Relaxed structures: amorphous Ge25Si20In11Se44

A learned potential made each cell by melting and quenching, and DFT then relaxed it at 0 K.

A cell of the glass, with its volume free (Ge24In10Se42Si19), relaxed in r2SCAN+rVV10:
95
Lattice="13.5383 0 0 0 13.5383 0 0 0 13.5383" pbc="T T T"
Se 5.935 10.389 0.052
Se 6.515 0.455 0.401
Se 6.584 5.024 0.631
Si 1.977 5.899 0.618
Ge 2.794 12.895 0.663
Ge 12.651 12.351 0.759
Se 9.341 7.763 1.06
Se 10.538 4.289 1.207
Se 2.495 3.702 1.272
Ge 3.734 7.384 1.29
In 12.928 3.025 1.352
Ge 0.604 9.065 1.38
Si 4.17 11.087 1.354
Si 10.029 9.922 1.582
Ge 11.272 6.512 1.769
Ge 0.191 6.75 1.933
Si 12.298 10.38 2.084
Si 5.233 5.877 2.257
Se 12.954 0.504 2.405
Ge 2.851 9.374 2.398
Ge 1.993 0.593 2.702
Si 4.064 4.057 3.071
Se 5.214 12.204 3.109
Se 5.051 2.103 3.182
Se 8.947 10.858 3.274
Se 13.082 3.804 3.935
In 8.736 4.7 3.975
Se 6.127 6.93 4.136
Se 11.199 6.808 4.211
Se 12.714 10.819 4.298
Ge 0.156 6.209 4.445
Ge 6.166 10.207 4.417
Ge 2.976 12.319 4.368
Ge 10.702 12.472 4.634
Si 3.633 9.908 4.652
Se 8.637 1.746 4.85
Se 3.099 4.737 5.063
In 0.941 2.054 5.426
In 3.679 1.207 5.534
Si 4.398 6.577 5.666
In 11.32 9.017 5.922
Se 12.154 0.777 6.086
Se 2.889 8.276 6.155
Se 6.868 12.011 6.213
In 6.39 1.527 6.337
Se 8.493 8.748 6.265
Si 10.256 2 6.448
Se 10.742 4.188 6.659
Se 10.658 11.45 7.064
Se 7.625 5.122 7.16
Si 8.471 10.855 7.332
In 3.829 11.601 7.297
Se 1.004 12.332 7.305
Se 0.348 5.956 7.661
Si 5.565 5.988 7.659
Si 12.388 7.645 7.957
Se 1.076 2.554 8.118
Ge 8.395 7.204 8.194
Se 9.773 0.979 8.434
In 12.416 4.027 8.668
Si 1.34 0.351 8.844
Ge 7.46 1.411 8.806
Se 4.434 4.384 8.818
Se 6.117 7.837 8.907
Se 0.099 9.273 9.062
Se 3.658 0.724 9.228
Ge 10.615 6.735 9.45
Se 8.077 10.785 9.601
Ge 7.02 12.894 10.144
Se 3.47 10.825 10.179
Se 2.77 6.931 10.432
Se 11.663 12.446 10.664
Si 4.643 12.758 10.737
Se 11.363 3.007 10.813
Se 7.274 2.68 10.939
Se 10.517 8.705 10.941
Ge 0.202 0.08 11.03
Ge 4.796 5.361 11.024
Si 12.788 8.7 11.082
Se 1.582 3.549 11.185
Se 12.81 6.423 11.698
Ge 3.022 9.03 11.783
In 9.676 5.22 11.941
Si 1.419 5.734 11.9
Si 7.77 0.709 12.081
Ge 6.776 6.6 12.108
Ge 13.219 2.327 12.181
In 4.121 3.152 12.439
Si 0.808 9.681 12.604
Ge 4.393 0.522 12.782
Ge 1.011 12.084 12.775
Si 10.829 12.624 12.801
Ge 5.03 8.272 12.952
Se 9.406 10.887 13.087
Se 9.788 1.081 13.15

A cell of the glass, with its volume free (Ge25In12Se44Si20), relaxed in r2SCAN+rVV10:
101
Lattice="13.8389 0 0 0 13.8389 0 0 0 13.8389" pbc="T T T"
Se 4.782 10.405 0.016
Se 11.125 12.102 0.011
Ge 3.165 5.263 0.146
In 1.89 13.274 0.254
Se 5.832 0.562 0.369
Si 7.704 7.009 0.538
Se 2.138 7.427 0.543
Ge 12.871 4.696 0.608
Ge 8.559 9.263 0.617
Se 9.672 1.64 0.671
Se 13.347 0.87 0.868
Si 6.817 10.865 0.975
Ge 12.214 8.509 1.247
Se 0.224 10.182 1.504
Se 9.358 5.795 1.581
In 4.207 8.423 1.64
Ge 6.85 2.358 1.811
Si 13.217 2.78 2.059
Se 6.078 6.641 2.081
Se 4.312 2.623 2.329
Se 13.153 6.497 2.276
Ge 10.185 9.196 2.534
Ge 10.901 11.575 2.461
In 3.347 0.055 2.651
Se 1.213 3.326 3.24
Si 13.19 11.504 3.176
Si 6.27 11.076 3.288
Ge 7.548 0.69 3.639
Se 11.465 2.471 3.586
Ge 9.321 12.789 3.928
Ge 0.708 13.456 3.917
Se 4.535 9.735 3.954
Ge 5.51 13.193 4.023
Se 3.326 6.186 4.34
Ge 8.748 8.148 4.518
In 4.362 3.794 4.617
Ge 12.036 6.619 4.632
Si 12.634 0.902 4.823
Se 8.048 10.832 4.797
Se 12.512 10.145 4.927
Se 9.703 5.536 5.017
In 13.494 4.373 5.142
Se 6.827 4.25 5.233
In 5.985 7.436 5.248
Ge 7.47 2.01 5.673
Se 10.927 13.415 5.779
Se 1.921 8.97 6.099
Se 1.088 12.516 6.212
Se 5.041 12.762 6.386
Si 2.827 6.944 6.452
Se 13.177 2.094 6.734
In 13.318 7.867 6.846
Se 3.725 2.556 6.904
Se 9.628 8.538 6.88
Ge 12.583 11.642 6.877
Ge 5.655 1.092 7.04
Se 9.443 2.219 7.028
Si 9.754 6.307 7.174
Se 1.278 5.48 7.324
In 1.642 0.94 7.565
Se 11.58 5.207 7.9
Se 4.529 7.101 7.909
In 3.63 10.022 8.217
Se 8.416 11.898 8.272
Se 7.958 5.554 8.626
Ge 8.408 3.034 8.973
Si 6.617 1.383 9.198
Se 12.047 8.84 9.227
Ge 2.67 5.308 9.509
Se 1.523 2.868 9.718
Se 2.661 13.342 9.721
In 10.022 10.552 9.921
Si 7.894 13.318 9.946
Se 11.75 12.91 10.139
Ge 12.185 5.469 10.228
Se 7.764 8.794 10.316
Se 12.109 3.033 10.449
Se 5.188 2.465 10.581
Si 3.138 1.51 10.667
Si 8.446 6.719 10.731
Si 9.941 2.51 10.766
Ge 0.6 6.259 10.86
Si 9.921 0.182 10.965
Si 13.565 8.586 11.016
Se 1.305 10.181 10.953
In 4.865 9.132 11.076
Se 6.497 12.209 11.432
In 0.406 12.747 11.606
Si 10.626 6.583 11.683
Se 4.765 6.328 11.935
Ge 0.397 2.163 12.199
Si 6.956 5.968 12.381
Ge 11.795 8.522 12.632
Ge 9.956 10.195 12.605
Ge 0.885 4.691 12.818
Se 2.866 1.748 12.895
Si 9.287 3.232 12.881
Se 7.055 3.73 12.897
Si 9.464 13.596 13.232
Ge 10.614 5.064 13.529
Si 7.272 12.802 13.543

A cell of the glass, with its volume free (Ge25In10Se44Si20), relaxed in r2SCAN+rVV10:
99
Lattice="13.8003 0 0 0 13.8003 0 0 0 13.8003" pbc="T T T"
Se 4.565 2.12 0.231
Si 12.372 13.54 0.398
Ge 11.081 2.983 0.506
Ge 9.706 11.017 1.089
Se 5.662 11.303 1.203
Se 10.068 6.759 1.309
Se 2.368 12.981 1.299
Ge 1.467 3.687 1.39
Ge 3.998 4.259 1.55
Ge 0.447 9.127 1.73
Se 7.217 4.507 1.793
Se 7.63 0.769 1.862
Si 5.366 1.055 2.102
Ge 7.702 12.167 2.124
Se 0.309 5.68 2.219
Se 6.581 8.003 2.312
Si 4.358 12.766 2.388
Si 8.242 6.445 2.577
Ge 0.905 11.478 2.583
Ge 13.052 13.36 2.722
Se 11.293 2.727 2.801
In 1.04 1.476 2.903
Se 3.313 7.199 3.158
Si 10.668 10.415 3.231
Se 12.261 8.838 3.282
Se 5.088 2.449 3.892
In 11.631 5.278 3.926
Ge 7.467 3.245 4.039
Si 1.572 6.021 4.115
Si 5.403 7.292 4.191
Si 11.422 12.435 4.156
Se 2.166 10.7 4.53
Si 7.903 11.965 4.532
Si 3.772 12.329 4.62
Se 9.53 13.712 4.574
Se 8.938 9.888 4.7
Se 8.798 6.313 4.798
Se 2.038 3.954 4.897
Se 2.525 0.484 5.147
Ge 6.56 5.378 5.181
Se 0.263 7.214 5.613
Se 5.644 9.093 5.586
Se 12.488 2.119 5.824
Ge 5.902 12.639 5.861
Se 12.415 11.994 6.181
In 5.004 1.385 6.616
In 0.537 0.07 7.046
In 10.769 0.454 7.119
Se 8.285 2.168 7.051
Ge 2.361 4.593 7.227
Ge 12.383 3.935 7.438
Si 0.189 5.738 7.351
In 10.494 9.593 7.443
Si 6.154 5.795 7.523
Se 2.952 8.207 7.662
Ge 5.353 8.102 7.756
Ge 4.702 3.95 8.21
In 9.84 4.037 8.162
Ge 5.682 11.989 8.245
Se 9.408 12.295 8.226
Se 1.786 2.325 8.284
Se 1.936 11.942 8.298
Se 8.146 5.998 8.759
Ge 3.844 13.427 9.147
Si 13.483 2.646 9.165
Se 12.602 0.548 9.28
Si 7.901 1.638 9.283
Si 7.554 13.103 9.278
Si 0.088 7 9.361
Se 13.047 9.129 9.425
Ge 5.814 9.838 9.477
Si 2.364 7.345 9.701
Se 8.201 9.331 9.929
Ge 3.771 5.425 9.962
Se 9.741 2.466 10.349
Se 6.105 2.644 10.292
Ge 1.216 12.575 10.661
Se 12.763 5.955 11.073
In 7.593 4.795 11.224
Ge 0.619 10.12 11.238
Se 10.861 11.671 11.246
Ge 0.079 3.861 11.252
Se 2.552 3.872 11.451
Si 2.638 8.771 11.495
Se 3.634 12.336 11.466
Si 8.745 10.808 11.576
Se 7.331 12.646 11.575
Se 5.314 6.348 11.666
Ge 4.716 10.034 11.79
Se 0.24 0.759 13.006
In 7.489 1.853 12.97
Ge 3.499 5.519 13.206
Se 2.127 7.457 13.339
Se 12.939 9.589 13.307
Se 8.574 9.489 13.42
Si 11.59 11.496 13.398
Ge 13.471 3.044 13.54
Se 10.44 0.778 13.575
In 9.157 4.694 13.621

A cell of the glass, with its volume free (Ge25In12Se44Si20), relaxed in r2SCAN+rVV10:
101
Lattice="13.8279 0 0 0 13.8279 0 0 0 13.8279" pbc="T T T"
Ge 5.596 3.688 0.248
Se 5.938 1.238 0.415
Se 2.378 8.027 0.432
Se 2.4 12.905 0.448
Si 10.648 13.71 0.373
Se 12.667 12.534 0.819
In 11.817 6.4 0.925
Ge 8.682 12.429 0.913
Ge 9.553 10.152 1.007
Se 0.467 2.011 1.311
In 1.314 5.548 1.496
Se 5.846 7.442 1.526
In 3.209 1.451 1.647
Se 7.626 3.969 1.598
Se 10.438 1.602 1.815
Ge 3.741 4.044 1.925
Ge 7.813 8.724 2.144
Se 11.293 9.465 2.554
Si 6.968 5.856 2.73
Se 4.812 13.719 3.135
Se 8.942 6.86 3.212
In 8.736 13.786 3.282
Se 11.747 4.871 3.365
In 6.823 1.962 3.578
In 12.893 2.243 3.793
Se 2.97 10.711 3.792
Se 3.67 6.876 4.225
Se 4.682 3.409 4.254
Se 0.119 7.869 4.398
Ge 7.161 9.736 4.356
Si 5.487 5.564 4.527
Si 10.888 10.669 4.506
Se 12.342 12.411 4.505
Se 1.263 4.156 4.616
Si 13.371 5.684 4.742
Si 3.6 12.692 4.717
Si 8.754 11.575 4.778
Se 1.651 0.069 5.211
In 10.791 0.929 5.444
Ge 4.844 9.979 5.402
In 0.66 11.037 5.757
Si 7.815 8.057 6.017
Ge 3.453 8.101 6.361
Si 6.571 6.068 6.534
Se 4.869 12.173 6.487
Se 9.896 7.335 6.576
Ge 11.204 9.311 6.558
Se 7.958 4.221 6.809
Ge 13.496 8.182 6.883
Se 9.281 12.447 6.905
Se 12.855 5.72 7.017
Ge 7.757 0.675 7.224
In 1.461 4.312 7.301
Si 1.883 0.829 7.391
Se 3.821 2.029 7.513
Se 7.13 9.736 7.506
Se 0.11 2.079 7.926
Ge 4.865 6.828 7.984
Ge 1.787 9.325 8.15
Se 9.757 1.712 8.433
Ge 10.156 10.656 8.514
Se 1.995 12.783 8.726
Si 8.722 3.683 8.942
Ge 3.031 5.604 9.046
Si 5.992 8.599 9.139
Se 12.162 11.92 9.2
Se 6.781 13.364 9.17
Ge 13.625 9.944 9.637
Se 4.866 10.499 9.746
Se 10.248 5.167 9.836
Se 12.015 8.127 9.769
Ge 3.777 1.957 9.956
Ge 1.932 7.55 10.04
Si 6.027 1.25 10.424
Se 7.657 7.943 10.51
Si 2.277 0.173 10.638
Si 7.229 3.241 10.715
Si 3.517 4.155 10.88
Ge 13.627 6.69 10.921
In 8.546 10.539 10.873
Ge 13.555 4.126 10.971
Se 0.214 0.704 11.552
Ge 5.671 4.753 11.794
Se 10.686 0.186 11.95
Ge 4.101 10.289 12.012
Se 0.444 10.501 11.964
In 11.947 11.739 11.976
Si 10.08 4.66 12.103
Ge 3.479 7.892 12.088
Ge 3.601 12.714 12.172
Se 8.794 2.759 12.299
Si 5.804 13.783 12.345
Se 1.858 4.267 12.453
Ge 6.114 7.183 12.535
Se 10.512 9.555 12.664
Si 7.325 12 12.763
Se 12.071 3.989 13.047
In 13.75 8.026 13.2
Se 9.389 6.376 13.372
Se 5.892 10.447 13.693
Si 0.397 0.197 13.806

A cell of the glass, with its volume free (Ge25In10Se44Si20), relaxed in r2SCAN+rVV10:
99
Lattice="13.6388 0 0 0 13.6388 0 0 0 13.6388" pbc="T T T"
Se 9.543 9.344 0.006
Ge 12.221 6.221 0.234
Ge 2.409 12.633 0.281
Se 6.22 13.498 0.409
Ge 0.538 4.468 0.496
Se 3.979 6.568 0.602
Ge 0.02 12.084 0.634
Se 7.876 3.203 0.836
Si 5.944 1.963 1.248
Ge 2.934 4.467 1.185
In 0.896 8.928 1.541
Ge 9.569 1.699 1.641
Ge 13.411 2.369 1.664
Se 4.736 9.874 1.807
Ge 10.379 6.847 2.075
Ge 7.022 11.951 2.137
Se 3.21 0.153 2.274
Se 11.512 12.073 2.918
Si 11.387 2.697 2.971
In 5.833 7.755 3.065
Se 8.351 0.407 3.307
Ge 1.339 1.315 3.292
Se 5.431 2.398 3.434
Se 12.053 8.209 3.399
Si 8.441 7.629 3.474
Ge 6.896 4.406 3.588
Ge 2.878 4.547 3.678
Ge 11.015 4.977 3.65
Se 1.359 6.534 3.722
Se 8.787 9.894 3.687
Si 4.194 10.657 3.863
Se 1.942 10.59 4.128
Se 5.495 12.565 4.224
In 0.199 12.783 4.232
Si 10.245 13.318 4.35
Si 12.859 6.255 4.577
Se 4.834 5.719 4.773
Se 11.411 1.522 5.007
Ge 11.115 10.301 5.11
Ge 2.337 2.672 5.231
Se 5.144 9.226 5.42
Se 8.022 3.433 5.574
Si 9.565 5.08 5.589
In 7.224 11.028 5.603
Se 8.549 7.139 5.721
Se 0.138 3.748 5.844
Se 9.556 12.241 6.236
In 2.213 8.307 6.301
Se 12.926 12.142 6.632
Si 12.345 6.768 6.888
Se 5.15 1.176 7.146
In 3.45 11.798 7.206
Se 10.823 5.135 7.541
Se 11.565 8.858 7.488
In 4.902 5.809 7.659
Se 1.554 0.761 7.813
Ge 0.135 10.164 7.789
Se 8.63 1.325 8.147
Ge 0.755 4.268 8.093
Se 6.578 11.514 8.232
Se 0.491 6.671 8.333
Si 6.683 0.147 8.54
Si 3.496 1.715 8.689
Ge 3.133 4.102 8.657
Se 4.341 8.248 8.651
Se 7.201 5.169 8.801
Se 12.07 1.693 8.985
Si 0.26 0.375 9.736
Si 10.138 0.646 9.742
Se 10.625 12.021 9.689
Ge 13.14 11.692 9.841
Se 8.637 8.544 9.888
Ge 12.798 4.074 10.022
Se 2.919 11.919 10.112
Si 7.153 6.774 10.376
Si 3.893 0.315 10.543
Se 6.176 0.366 10.749
Si 5.102 7.783 10.756
Ge 10.418 4.771 10.95
In 7.602 11.225 11.039
Ge 2.918 4.675 11.052
Se 11.586 7.079 11.377
Se 9.294 1.583 11.603
Se 5.071 3.77 11.747
Si 0.772 1.446 11.775
Si 0.802 3.761 11.805
Si 9.506 7.878 11.932
Se 1.73 8.413 11.863
Si 3.361 6.846 11.998
Se 5.684 9.517 12.144
Se 13.014 10.862 12.178
Se 8.03 6.184 12.435
In 3.256 10.535 12.503
In 10.331 11.571 12.484
Ge 2.943 0.95 12.601
Ge 10.512 0.435 13.349
Se 11.081 4.107 13.273
Ge 12.941 0.705 13.547
Si 4.174 2.775 13.604

A cell of the glass, with its volume free (Ge25In12Se44Si20), relaxed in r2SCAN+rVV10:
101
Lattice="13.9415 0 0 0 13.9415 0 0 0 13.9415" pbc="T T T"
Ge 5.128 3.249 0.441
Se 3.66 1.381 0.941
Se 7.46 2.752 0.947
Si 4.651 13.235 0.905
Ge 8.749 6.928 0.975
Ge 7.488 9.079 0.964
Se 1.414 4.109 1.087
Se 13.876 1.002 1.177
Ge 12.454 7.931 1.2
Se 12.964 11.673 1.206
Se 6.866 13.009 1.157
In 0.808 6.686 1.437
Se 11.367 3.856 1.45
Ge 5.021 5.463 1.646
Ge 5.055 8.84 1.642
Ge 2.84 10.208 1.664
Ge 7.433 5.012 1.777
Si 13.49 3.115 1.873
Se 10.302 0.322 2.071
Se 9.016 10.547 2.205
Si 12.475 13.552 2.37
Ge 10.599 7.244 2.571
Se 3.477 12.302 2.62
Ge 13.168 9.76 2.728
Si 10.771 5.025 3.358
Ge 4.443 7.154 3.357
Ge 2.03 7.16 3.685
Ge 1.526 9.564 3.674
Si 9.925 9.156 3.846
In 7.254 12.277 3.818
Ge 8.517 4.617 3.916
In 2.474 0.945 4.017
Se 13.811 3.175 4.174
Si 9.874 0.863 4.269
Se 13.245 13.43 4.542
Se 11.739 10.227 4.63
Se 4.555 4.112 4.921
Se 6.28 10.028 5.047
Se 5.393 13.9 5.03
Ge 8.238 2.474 5.061
Si 12.292 4.772 5.1
Ge 12.057 1.475 5.209
Ge 5.535 6.32 5.37
Se 9.252 12.972 5.431
Si 7.918 6.289 5.514
Se 12.935 6.851 5.522
Ge 8.306 8.734 5.639
In 1.516 6.148 6.035
In 2.174 10.815 6
Ge 6.036 2.02 6.352
Si 11.751 3.275 6.833
Si 3.121 4.202 6.768
In 4.685 11.943 6.799
Si 9.418 3.344 7.01
Se 2.564 2.049 7.084
Se 2.766 8.176 7.329
Se 8.696 5.487 7.539
Si 4.71 6.978 7.536
Se 0.038 10.375 7.614
Se 13.892 0.102 7.741
Ge 8.155 9.263 8.122
Se 4.432 4.916 8.52
Se 8.12 11.572 8.546
Se 10.506 0.381 8.638
Si 13.088 3.514 8.745
Se 13.298 5.833 8.769
Si 9.012 2.09 8.928
Se 6.852 1.491 8.992
Si 6.139 8.213 8.992
Si 0.072 12.175 8.982
Ge 1.002 1.852 9.132
Ge 5.839 12.1 9.261
Se 9.887 8.539 9.671
In 1.94 9.223 9.979
Se 4.974 9.849 10.019
Se 2.101 12.293 10.095
Se 12.297 11.691 10.442
In 3.558 0.954 10.536
Se 6.802 6.677 10.576
Si 11.897 3.138 10.727
Si 11.178 13.669 10.744
Se 9.578 3.391 10.792
Si 13.816 6.18 10.971
Se 2.151 5.993 11.099
Si 8.461 8.033 11.37
Se 13.254 8.311 11.499
Se 12.776 1.191 11.558
In 7.06 12.772 11.82
In 7.075 1.854 11.949
Se 4.98 3.845 12.135
In 1.964 3.24 12.207
Se 12.76 4.62 12.281
Se 9.72 13.419 12.367
Se 7.751 9.861 12.627
Ge 1.44 12.556 12.572
Se 9.851 6.758 12.741
Se 4.102 12.173 12.828
Ge 11.38 8.931 13.073
Ge 2.319 10.281 13.166
In 2.336 7.555 13.253
Se 5.018 7.125 13.761
